Relaxed structures: amorphous SiO2/HfO2 with an oxide layer of 75% Bi and 25% Ge

Each slab has the added oxide between SiO2 below and HfO2 above. Learned potentials melted, quenched and relaxed it. DFT then relaxed only its middle, for up to 12 steps.

A slab (Bi6Ge2Hf24O109Si24), relaxed in r2SCAN:
165
Lattice="10.5 0 0 0 10.5 0 0 0 30" pbc="T T F"
O 4.05 3.231 5.469
O 6.595 4.036 5.541
O 1.349 4.02 5.721
O 7.47 6.649 5.732
O 6.12 1.372 5.878
O 5.039 7.69 5.887
O 3.249 5.728 5.952
Si 5.555 2.891 6.054
O 9.084 4.483 6.14
O 6.96 9.418 6.089
Si 2.902 4.169 6.201
Si 7.578 5.099 6.306
Si 6.583 7.89 6.368
O 8.576 0.774 6.56
Si 0.034 3.964 6.706
Si 3.808 7.034 6.716
Si 7.029 0.372 6.815
O 2.605 8.134 6.825
O 0.008 2.388 7.094
O 0.534 10.145 7.058
Si 9.966 0.881 7.37
O 5.448 2.96 7.66
Si 1.488 8.949 7.711
O 2.979 3.756 7.793
O 6.995 5.216 7.841
O 0.316 5.029 7.897
O 6.71 7.757 7.993
O 4.504 6.445 8.09
O 0.514 7.755 8.267
O 6.599 0.377 8.439
Si 4.164 3.02 8.617
Si 6.077 6.374 8.559
O 2.411 9.719 8.797
O 9.461 0.794 8.9
Si 0.559 6.25 8.908
O 3.743 1.508 9.025
Si 2.662 0.479 9.83
O 1.876 5.944 9.836
O 4.668 3.879 9.903
O 9.767 6.334 9.898
Si 6.805 0.15 9.981
O 6.087 6.101 10.139
O 1.361 1.399 10.181
O 7.608 9.25 10.242
Si 9.331 1.18 10.443
O 7.72 1.322 10.599
O 9.642 2.769 10.814
O 7.246 3.881 10.822
Si 5.822 4.627 10.776
O 5.539 0.226 10.961
O 3.225 7.677 11.25
O 2.969 10.266 11.284
Si 2.215 6.443 11.376
O 9.664 10.403 11.43
Bi 1.428 3.126 11.473
Si 9.759 6.545 11.503
Si 8.436 9.313 11.64
Si 8.561 3.696 11.71
O 0.77 6.796 12.009
O 8.925 7.829 12.011
O 9.227 5.13 12.066
Si 3.318 8.976 12.232
O 3.394 2.786 12.261
O 5.329 4.738 12.296
O 2.81 5.286 12.345
Si 5.819 10.417 12.558
O 7.369 9.885 12.748
O 4.819 9.18 12.812
Si 3.931 4.203 12.917
O 8.47 2.939 13.122
O 0.617 2.339 13.25
O 5.551 1.205 13.512
O 2.397 8.64 13.525
Si 9.811 2.693 14.178
O 4.076 3.867 14.469
Bi 3.611 1.705 14.6
O 9.186 1.486 15.045
O 10.033 4.029 15.023
O 7.533 7.426 15.116
O 4.306 7.08 15.232
Ge 3.07 8.325 15.185
Bi 7.031 2.084 15.276
Bi 8.677 9.184 15.295
O 3.872 9.894 15.358
O 6.989 0.063 15.752
O 4.925 1.692 16.232
Hf 6.044 6.714 16.228
O 1.893 8.217 16.424
O 7.322 5.06 16.56
Bi 9.461 5.389 16.605
Hf 5.16 10.218 16.877
O 6.135 8.488 17.137
O 8.964 8.786 17.231
O 9.053 4.022 18.229
O 5.766 6.23 18.215
O 3.694 9.851 18.275
O 0.99 3.53 18.447
O 0.731 6.601 18.416
Hf 1.971 8.402 18.522
O 0.948 10.188 18.469
O 6.144 0.183 18.599
Bi 2.123 1.664 18.559
O 3.615 3.596 18.62
O 3.292 6.784 18.616
O 8.368 6.775 18.705
Hf 7.595 8.761 18.711
O 6.572 2.958 18.772
Hf 7.269 4.979 18.85
O 8.495 0.16 18.975
Hf 2.148 5.094 19.035
Ge 7.238 1.433 19.49
Hf 10.044 3.446 20.021
Hf 4.738 6.776 20.032
O 5.92 8.47 19.997
Hf 4.84 3.261 20.148
Hf 9.941 6.78 20.082
Hf 4.676 10.17 20.131
Hf 10.2 10.252 20.081
O 0.595 1.621 20.151
O 0.684 8.433 20.199
O 3.402 1.467 20.38
O 5.89 5.007 20.367
O 8.6 5.02 20.547
O 0.681 5.094 20.474
O 3.377 8.581 20.534
O 8.699 8.595 20.495
O 8.547 1.994 20.56
O 3.386 5.103 20.63
O 5.9 1.423 20.678
O 4.524 3.328 22.22
O 9.774 3.329 22.215
O 4.522 6.826 22.214
O 9.772 6.828 22.208
O 4.527 10.332 22.219
O 9.776 10.332 22.213
O 1.994 3.329 22.414
O 7.243 3.326 22.413
O 1.991 6.829 22.403
O 7.242 6.828 22.402
O 1.997 10.331 22.413
O 7.244 10.327 22.41
Hf 3.111 1.581 22.704
Hf 8.36 1.578 22.697
Hf 3.108 5.08 22.698
Hf 8.358 5.078 22.692
Hf 3.108 8.578 22.695
Hf 8.358 8.578 22.69
Hf 0.519 3.329 23.803
Hf 5.772 3.327 23.805
Hf 0.519 6.828 23.795
Hf 5.771 6.826 23.798
Hf 0.522 10.328 23.8
Hf 5.773 10.325 23.804
O 1.665 1.579 24.227
O 4.474 1.581 24.184
O 6.917 1.575 24.224
O 9.722 1.581 24.175
O 1.664 5.081 24.221
O 4.472 5.081 24.175
O 6.916 5.079 24.219
O 9.721 5.084 24.171
O 1.666 8.575 24.22
O 4.474 8.577 24.17
O 6.918 8.574 24.22
O 9.723 8.579 24.165

A slab (Bi6Ge2Hf24O109Si24), relaxed in r2SCAN:
165
Lattice="10.5 0 0 0 10.5 0 0 0 29" pbc="T T F"
O 5.556 5.339 5.113
O 2.915 6.08 5.14
O 4.749 7.971 5.234
O 3.831 10.454 5.152
O 6.627 9.704 5.256
O 1.243 9.675 5.387
Si 4.431 6.442 5.618
O 7.293 3.114 5.665
O 9.223 9.119 5.655
Si 5.069 9.499 5.692
O 1.045 4.351 5.774
O 0.517 7.113 5.772
Si 2.395 0.167 5.951
O 1.891 1.73 6.005
Si 1.555 5.878 6.029
O 9.864 2.401 6.077
Si 6.113 4.17 6.112
Si 0.204 8.68 6.164
Si 7.862 9.688 6.333
Si 0.844 2.901 6.51
Si 8.362 2.306 6.643
O 4.822 3.277 6.584
O 8.015 0.734 6.822
O 4.457 6.346 7.233
O 5.171 9.845 7.291
O 2.683 10.059 7.437
O 6.718 4.893 7.45
O 7.599 8.615 7.548
O 1.917 5.953 7.611
O 0.293 8.938 7.771
O 8.348 3.036 8.113
O 0.941 3.118 8.123
Si 4.509 2.993 8.163
Si 3.371 5.82 8.295
Si 4.021 10.445 8.273
O 3.85 1.557 8.362
Si 7.117 3.914 8.694
O 3.652 4.265 8.713
O 5.871 2.95 9.041
Si 7.693 8.47 9.132
Si 0.037 8.316 9.287
O 9.067 7.655 9.378
O 3.468 6.732 9.623
O 4.235 9.661 9.607
Si 0.531 2.927 9.68
O 10.261 1.508 9.827
O 7.833 9.965 9.762
O 0.982 7.161 9.911
O 6.477 7.738 9.928
O 7.599 4.645 10.051
O 0.164 9.536 10.336
O 10.105 4.037 10.401
O 1.92 2.788 10.545
Si 2.361 7.129 10.753
Si 10.348 0.436 11.025
Si 3.758 9.704 11.125
Si 8.741 4.461 11.222
O 2.53 8.681 11.316
Si 7.64 10.302 11.342
O 3.444 0.767 11.391
O 6.457 0.85 11.431
Si 6.196 7.947 11.521
Si 2.266 1.829 11.801
O 9.017 0.395 11.939
O 4.95 8.969 11.911
O 2.592 6.177 12.035
O 0.962 0.913 12.11
O 7.435 8.854 12.098
O 9.02 5.731 12.15
O 8.157 3.295 12.258
O 5.788 6.633 12.315
Bi 5.552 2.26 12.595
O 2.747 2.615 13.11
Bi 3.994 6.968 13.468
O 4.743 0.615 13.643
Bi 8.71 2.773 14.247
Bi 9.005 6.322 14.242
O 6.776 2.034 14.427
O 0.378 5.33 14.626
O 5.075 5.5 14.604
Bi 1.661 2.366 15
O 0.14 0.441 15.108
O 8.247 4.51 15.387
Bi 5.25 0.708 15.57
O 3.11 1.078 15.825
O 2.542 4.37 15.797
Si 1.455 5.631 15.775
O 2.143 7.099 15.755
O 7.299 7.29 15.816
Ge 5.768 6.404 15.912
O 9.829 8.063 15.947
Ge 0.13 9.598 16.128
O 4.717 7.761 16.261
O 1.573 9.579 17.222
O 6.134 5.341 17.264
O 0.941 5.429 17.323
Hf 3.055 7.893 17.447
O 6.765 2.417 17.53
O 1.493 2.476 17.549
Hf 8.21 7.998 17.496
O 6.987 9.739 17.512
O 9.264 2.544 17.593
O 9.533 9.862 17.622
O 4.04 2.574 17.738
O 4.09 9.731 17.699
Hf 7.952 4.229 17.755
O 8.892 6.064 17.794
O 3.635 5.998 17.913
Hf 2.83 0.873 17.971
Hf 2.719 4.185 17.986
Hf 8.022 0.897 18.125
O 6.618 7.635 18.852
O 1.385 7.671 18.93
Hf 0.157 2.554 19.127
Hf 0.036 5.997 19.075
Hf 5.329 5.997 19.12
Hf 5.534 9.46 19.111
Hf 5.468 2.569 19.18
Hf 0.353 9.403 19.21
O 1.339 0.695 19.343
O 6.663 4.296 19.358
O 6.595 0.779 19.513
O 9.315 4.241 19.517
O 1.343 4.273 19.467
O 4.18 7.859 19.546
O 9.377 7.912 19.505
O 4.079 0.847 19.623
O 4.111 4.244 19.627
O 9.324 0.868 19.657
O 5.249 2.545 21.253
O 10.499 2.545 21.255
O 0 6.045 21.257
O 5.25 6.046 21.255
O 0.003 9.54 21.26
O 5.251 9.543 21.256
O 7.972 2.544 21.447
O 2.722 2.553 21.449
O 7.973 6.048 21.451
O 2.721 6.055 21.451
O 7.974 9.544 21.45
O 2.722 9.55 21.451
Hf 3.837 0.801 21.737
Hf 9.088 0.795 21.738
Hf 3.837 4.303 21.737
Hf 9.087 4.296 21.738
Hf 3.84 7.802 21.739
Hf 9.091 7.796 21.743
Hf 6.5 2.544 22.838
Hf 1.252 2.551 22.839
Hf 6.502 6.045 22.84
Hf 1.252 6.051 22.843
Hf 1.255 9.549 22.844
Hf 6.503 9.544 22.84
O 5.205 0.799 23.212
O 10.456 0.801 23.213
O 5.206 4.299 23.211
O 10.456 4.301 23.213
O 5.21 7.796 23.213
O 10.461 7.796 23.218
O 2.398 0.802 23.262
O 7.647 0.795 23.262
O 2.398 4.303 23.263
O 7.647 4.293 23.261
O 2.404 7.803 23.27
O 7.652 7.796 23.268

A slab (Bi6Ge2Hf24O109Si24), relaxed in r2SCAN:
165
Lattice="10.5 0 0 0 10.5 0 0 0 29" pbc="T T F"
O 7.792 6.409 5.008
O 9.318 0.576 5.121
O 5.131 6.697 5.115
O 0.735 9.336 5.145
O 4.4 3.028 5.198
O 6.5 4.325 5.16
O 9.634 3.344 5.291
O 7.236 1.981 5.446
O 1.735 3.892 5.383
O 2.828 7.731 5.404
O 10.344 5.91 5.498
Si 6.416 5.857 5.582
Si 8.843 1.992 5.781
Si 5.953 2.95 5.762
O 9.013 8.357 5.761
Si 0.259 4.372 5.902
Si 9.833 9.723 5.857
Si 9.035 6.769 5.963
Si 2.049 9.017 6.002
Si 3.193 3.701 6.111
O 2.794 10.474 6.11
Si 3.943 6.858 6.218
O 3.531 5.275 6.592
O 3.059 2.506 7.233
O 6.294 5.914 7.211
O 9.304 1.963 7.35
O 5.747 2.725 7.351
Si 2.815 0.906 7.463
O 0.318 4.396 7.529
O 8.743 6.346 7.535
O 4.352 7.884 7.454
O 1.593 8.544 7.485
O 9.842 10.011 7.457
Si 10.226 0.905 8.184
O 1.346 0.961 8.153
O 3.918 0.04 8.348
Si 7.461 5.685 8.313
O 7.516 4.09 8.63
Si 4.29 8.961 8.709
Si 6.274 3.048 8.829
O 1.526 6.383 8.911
Si 0.631 5.037 8.966
Si 1.63 7.994 8.991
O 5.699 8.948 9.512
O 6.823 1.761 9.646
O 3.061 8.415 9.64
O 9.801 1.098 9.707
O 4.999 3.633 9.675
O 7.004 6.335 9.71
O 1.418 3.882 9.787
O 0.413 8.685 9.782
O 9.817 5.441 9.858
O 8.307 8.903 10.368
Si 6.724 8.973 10.78
Si 9.822 8.779 10.967
Si 9.895 1.217 11.307
Si 6.856 1.476 11.254
Si 4.771 3.716 11.294
Si 6.785 6.118 11.313
Si 1.474 3.627 11.385
Si 9.775 5.775 11.462
O 6.498 10.408 11.537
O 0.642 2.224 11.723
O 3.139 3.637 11.699
O 5.54 5.124 11.708
O 8.402 1.735 11.793
O 10.001 7.367 11.774
O 6.466 7.669 11.758
O 10.111 10.162 11.823
O 5.7 2.472 11.895
O 8.207 5.521 11.912
O 0.508 4.828 12.059
O 0.501 8.215 14.88
Bi 9.215 9.39 15.082
O 7.024 8.942 15.648
O 3.128 0.766 15.721
O 2.953 6.448 15.754
Bi 3.685 9.189 15.801
O 9.18 0.623 16.361
Bi 0.016 2.302 16.522
Bi 0.911 7.069 16.547
Bi 7.234 7.07 16.64
Bi 6.748 0.711 16.771
O 9.105 3.681 16.99
O 5.153 4.674 17.049
Ge 4.013 5.964 17.038
O 9.179 8.315 16.978
O 2.098 8.79 17.143
Ge 3.39 1.679 17.187
O 2.306 3.08 17.209
O 5.126 7.375 17.203
O 5.019 9.929 17.282
O 5.088 2.091 17.475
O 3.013 5.722 18.489
O 2.951 0.657 18.588
O 7.319 10.258 18.607
O 0.199 2.446 18.758
O 7.314 2.417 18.759
Hf 5.653 3.727 18.788
O 7.333 5.023 18.758
O 7.263 7.702 18.756
O 0.194 5.036 18.855
O 0.317 7.779 18.939
O 0.171 10.295 18.85
Hf 5.546 8.947 19.037
Hf 8.977 3.855 19.067
Hf 9.087 9.038 19.083
Hf 1.881 3.882 19.155
O 3.7 8.251 19.229
Hf 1.889 9.208 19.242
O 3.763 3.157 19.383
O 5.329 0.082 20.223
O 5.309 5.35 20.173
Hf 0.178 1.149 20.41
Hf 7.201 1.175 20.378
Hf 3.683 1.395 20.413
Hf 7.19 6.336 20.38
Hf 0.216 6.386 20.431
Hf 3.629 6.533 20.391
O 8.895 10.498 20.586
O 2 5.293 20.7
O 8.946 5.279 20.653
O 1.977 0.064 20.756
O 5.622 2.531 20.84
O 1.796 2.587 20.811
O 8.968 2.551 20.787
O 5.611 7.802 20.829
O 8.937 7.817 20.758
O 1.887 7.83 20.88
O 0.207 1.418 22.511
O 3.704 1.419 22.511
O 7.205 1.42 22.513
O 0.206 6.67 22.503
O 3.707 6.671 22.503
O 7.208 6.671 22.505
O 0.207 3.945 22.701
O 3.703 3.945 22.698
O 7.205 3.947 22.701
O 0.206 9.197 22.701
O 3.711 9.198 22.7
O 7.21 9.2 22.697
Hf 1.955 2.828 22.993
Hf 5.454 2.831 22.99
Hf 8.955 2.83 22.992
Hf 1.959 8.082 22.984
Hf 5.46 8.082 22.984
Hf 8.957 8.082 22.986
Hf 0.207 0.165 24.095
Hf 3.709 0.166 24.094
Hf 7.208 0.166 24.094
Hf 0.208 5.418 24.088
Hf 3.706 5.418 24.086
Hf 7.207 5.419 24.088
O 1.954 1.459 24.469
O 5.452 1.463 24.467
O 8.958 1.461 24.467
O 1.957 4.269 24.518
O 5.454 4.273 24.512
O 8.955 4.271 24.516
O 1.955 6.711 24.456
O 5.457 6.714 24.458
O 8.959 6.712 24.46
O 1.959 9.516 24.514
O 5.462 9.519 24.516
O 8.955 9.517 24.519

A slab (Bi6Ge2Hf24O109Si24), relaxed in r2SCAN:
165
Lattice="10.5 0 0 0 10.5 0 0 0 30" pbc="T T F"
O 3.676 7.601 5.453
O 3.082 10.198 5.587
O 2.122 2.226 5.749
O 2.661 4.949 5.743
O 5.307 5.463 5.668
O 0.123 4.007 5.944
Si 3.829 6.07 6.05
O 5.762 9.239 5.96
Si 4.127 9.036 6.132
O 0.396 0.261 6.177
O 7.866 4.524 6.202
O 7.292 7.121 6.193
Si 1.979 0.696 6.325
O 8.884 2.026 6.303
Si 1.704 3.715 6.306
O 8.358 9.813 6.256
Si 6.698 5.622 6.549
Si 9.169 3.607 6.627
Si 7.172 8.71 6.625
Si 9.377 0.523 6.755
O 3.804 6.419 7.633
O 4.008 9.13 7.748
O 2.336 0.606 7.92
O 1.901 3.538 7.909
O 6.119 5.39 8.101
O 9.402 3.874 8.212
O 7.287 8.563 8.259
O 9.405 0.626 8.382
O 8.967 6.445 8.496
Si 3.455 10.267 8.744
Si 4.685 5.792 8.824
Si 9.754 5.168 9.117
O 0.86 5.498 9.169
Si 8.414 7.812 9.17
O 4.608 0.813 9.267
Si 2.036 4.361 9.295
O 3.639 4.69 9.456
O 9.75 8.618 9.593
O 4.803 7.098 9.762
Si 9.298 0.884 9.97
O 3.148 9.35 10.069
O 9.143 2.425 10.495
O 1.503 3.498 10.569
O 9.352 4.999 10.637
Si 3.639 7.875 10.607
O 7.971 0.181 10.671
O 0.172 0.408 10.7
O 2.272 7.051 10.732
O 7.709 7.37 10.654
Si 4.644 1.257 10.822
O 3.143 1.673 11.126
O 5.578 2.523 11.175
Bi 0.414 7.845 11.32
Si 9.022 3.678 11.495
O 5.167 5.118 11.705
O 5.006 0.009 11.81
Si 2.155 2.707 11.824
O 7.524 3.946 11.975
O 4.348 7.786 12.073
Si 5.953 3.759 12.152
Si 0.402 0.427 12.324
Si 7.795 7.344 12.282
Ge 7.973 0.018 12.423
O 1.245 1.739 12.74
Si 4.983 6.429 12.676
O 1.016 9.481 12.677
O 9.948 3.704 12.819
O 2.877 3.804 12.751
O 9.138 6.586 12.849
O 7.997 8.848 12.832
O 9.451 0.686 13.043
O 6.517 6.752 13.1
Si 5.201 0.146 13.419
O 6.763 0.715 13.474
O 5.788 3.607 13.753
O 3.985 5.955 13.884
O 4.186 1.271 14.042
Si 2.769 4.841 13.982
O 1.354 5.629 13.996
Bi 9.837 5.189 14.254
O 5 9.35 14.34
Bi 4.932 2.664 15.341
O 3.088 4.008 15.349
O 9.957 0.008 16.053
Bi 1.227 9.428 16.2
O 6.149 0.738 16.281
O 0.187 7.586 16.256
Hf 5.266 9.424 16.305
O 7.077 8.827 16.447
Hf 8.154 0.21 16.742
O 3.603 8.116 16.799
Bi 4.031 5.755 16.986
O 0.129 4.827 17.439
O 8.43 2.025 17.715
Ge 0.101 6.577 17.679
O 2.727 4.792 18.363
O 1.845 9.776 18.385
O 1.633 2.179 18.545
O 5.306 4.288 18.482
O 9.075 6.847 18.529
O 4.999 9.58 18.505
O 8.5 9.837 18.458
Hf 10.218 3.113 18.58
O 4.972 6.877 18.612
O 1.568 7.046 18.592
O 5.075 1.797 18.689
Bi 7.097 8.049 18.775
Hf 3.315 8.257 18.946
Hf 6.862 2.928 19.001
O 8.498 4.162 18.991
Hf 3.437 2.935 19.064
O 10.155 1.486 19.914
Hf 1.485 0.398 20.064
Hf 5.114 0.3 20.158
O 7.031 1.35 20.218
Hf 5.206 5.531 20.239
Hf 1.746 5.652 20.238
Hf 8.722 0.124 20.281
Hf 8.922 5.663 20.292
O 3.295 1.395 20.419
O 0.149 4.105 20.359
O 7.024 6.485 20.368
O 3.41 6.756 20.477
O 3.424 9.424 20.6
O 6.899 9.353 20.63
O 6.603 3.958 20.709
O 3.468 4.125 20.692
O 0.071 6.611 20.705
O 10.458 9.579 20.687
O 1.671 0.003 22.32
O 5.171 0.006 22.314
O 8.662 0.005 22.316
O 1.673 5.255 22.324
O 5.176 5.257 22.326
O 8.665 5.256 22.328
O 1.676 2.726 22.513
O 5.173 2.729 22.518
O 8.671 2.729 22.516
O 1.674 7.976 22.515
O 5.177 7.975 22.519
O 8.673 7.975 22.516
Hf 3.424 3.842 22.806
Hf 6.922 3.845 22.809
Hf 10.424 3.842 22.805
Hf 3.426 9.089 22.799
Hf 6.924 9.091 22.8
Hf 10.423 9.09 22.801
Hf 1.673 1.253 23.903
Hf 5.172 1.251 23.903
Hf 8.67 1.255 23.902
Hf 1.675 6.505 23.907
Hf 5.176 6.504 23.912
Hf 8.673 6.506 23.912
O 3.421 2.398 24.332
O 6.922 2.4 24.332
O 10.425 2.399 24.325
O 3.424 5.208 24.282
O 6.921 5.209 24.29
O 10.425 5.208 24.279
O 3.425 7.65 24.33
O 6.927 7.653 24.334
O 10.424 7.651 24.33
O 3.426 10.455 24.273
O 6.919 10.458 24.274
O 10.416 10.458 24.272

A slab (Bi6Ge2Hf24O109Si24), relaxed in r2SCAN:
165
Lattice="10.5 0 0 0 10.5 0 0 0 30" pbc="T T F"
O 2.317 4.683 5.409
O 4.77 3.497 5.602
O 10.159 4.002 5.572
O 4.715 6.122 5.68
O 7.372 3.883 5.961
Si 3.841 4.795 6.001
O 1.594 2.268 6.183
Si 1.159 3.825 6.198
O 6.919 7.622 6.213
O 6.469 1.469 6.435
Si 6.066 3.047 6.486
Si 8.874 3.632 6.523
O 2.811 0.039 6.555
O 8.157 9.908 6.556
Si 5.41 7.195 6.69
O 8.982 2.022 6.816
O 4.389 8.449 6.758
O 9.612 7.793 6.97
Si 7.846 0.887 7.112
Si 8.081 8.376 7.097
Si 2.26 1.358 7.332
Si 3.17 9.232 7.449
O 3.602 4.779 7.601
O 1.856 8.238 7.615
O 1.033 4.197 7.784
O 8.996 4.578 7.846
O 3.384 2.216 8.144
O 5.712 3.369 8.057
Si 0.318 7.854 8.091
O 5.585 6.609 8.205
O 1.217 0.791 8.434
Si 4.162 3.597 8.543
O 7.768 0.681 8.698
Si 10.361 4.846 8.698
O 7.567 8.204 8.657
O 3.718 9.927 8.825
O 0.245 6.421 8.864
O 10.392 9.069 9.067
Si 6.385 7.364 9.38
Si 0.527 10.45 9.612
O 5.701 0.596 10.146
O 3.973 4.066 10.057
O 5.395 8.391 10.119
Si 4.697 9.839 10.116
O 10.219 4.25 10.176
Si 7.326 0.563 10.268
O 9.934 0.845 10.353
O 6.893 6.254 10.423
O 1.518 10.136 10.822
O 7.883 1.817 11.216
O 7.697 9.74 11.167
O 9.417 6.634 11.262
Si 9.851 5.075 11.522
O 3.939 9.937 11.549
Si 3.877 4.165 11.66
Si 7.843 6.267 11.727
Si 9.381 1.388 11.767
O 2.308 7.878 11.883
Si 2.414 9.491 11.943
O 2.626 3.178 12.104
O 8.351 4.73 12.145
O 3.517 5.639 12.218
O 10.446 2.498 12.311
O 5.293 3.688 12.254
O 0.622 4.897 12.503
Si 1.193 3.397 12.821
O 7.335 7.287 12.828
Si 2.992 6.933 13.018
Hf 8.207 9.113 13.046
O 9.182 0.439 13.057
O 2.249 10.009 13.462
O 9.88 8.227 13.705
O 4.167 7.716 13.837
Bi 5.555 2.788 14.081
O 1.869 6.628 14.17
O 1.399 3.141 14.412
Bi 4.136 9.743 14.365
Ge 0.181 6.975 14.534
O 7.02 9.584 14.607
O 4.191 4.177 14.819
O 7.158 3.796 15.039
O 9.939 5.436 14.995
Bi 8.847 2.482 15.094
Ge 2.774 3.426 15.51
O 3.387 1.861 15.985
O 7.563 1.162 16.148
Si 7.251 10.064 16.165
O 0.415 7.335 16.287
O 3.246 9.611 16.304
O 2.126 4.505 16.686
O 8.547 9.247 16.725
O 9.53 3.415 16.831
Hf 0.25 5.198 16.85
Bi 7.103 5.574 16.782
O 5.891 9.708 17.076
Bi 2.433 7.727 17.185
Hf 3.837 0.696 17.578
O 8.956 5.69 17.788
O 1.16 9.149 18.229
O 5.312 1.782 18.259
O 6.944 4.143 18.341
Hf 9.563 8.981 18.381
O 1.048 6.331 18.507
O 6.758 7.041 18.46
O 2.386 1.359 18.744
Hf 9.04 3.736 18.846
O 0.509 3.578 18.881
O 4.17 7.151 18.866
Hf 5.618 8.694 18.956
O 7.557 9.697 19.17
O 3.81 9.755 19.204
O 8.15 2.181 19.593
Hf 5.931 2.878 19.686
O 10.02 10.425 19.672
O 3.938 3.656 19.813
O 9.202 7.661 19.846
Hf 1.799 10.108 19.97
Hf 1.993 2.985 20.051
Hf 0.34 6.461 20.29
Hf 7.547 6.469 20.254
O 9.149 5.139 20.37
Hf 8.171 0.4 20.5
Bi 3.988 5.819 20.518
O 6.179 4.956 20.778
O 6.276 8.055 20.809
O 1.23 8.263 20.819
O 6.294 1.248 20.886
O 1.272 1.337 20.925
O 1.488 4.878 20.888
O 2.503 3.068 22.495
O 7.754 3.065 22.498
O 2.498 6.575 22.493
O 7.75 6.564 22.497
O 2.505 10.066 22.491
O 7.756 10.059 22.498
O 5.23 3.067 22.692
O 10.478 3.068 22.686
O 5.225 6.566 22.689
O 10.474 6.569 22.686
O 5.23 10.066 22.691
O 10.479 10.067 22.686
Hf 1.095 1.317 22.976
Hf 6.345 1.315 22.984
Hf 1.092 4.82 22.977
Hf 6.342 4.818 22.983
Hf 1.094 8.318 22.975
Hf 6.344 8.316 22.982
Hf 3.758 3.066 24.079
Hf 9.01 3.065 24.079
Hf 3.755 6.568 24.077
Hf 9.008 6.566 24.079
Hf 3.758 10.065 24.076
Hf 9.013 10.063 24.078
O 2.466 1.319 24.448
O 2.463 4.822 24.448
O 2.466 8.322 24.448
O 4.907 1.315 24.505
O 7.719 1.318 24.454
O 10.159 1.315 24.499
O 4.903 4.817 24.505
O 7.716 4.818 24.453
O 10.157 4.817 24.502
O 4.906 8.314 24.504
O 7.716 8.315 24.455
O 10.159 8.317 24.502
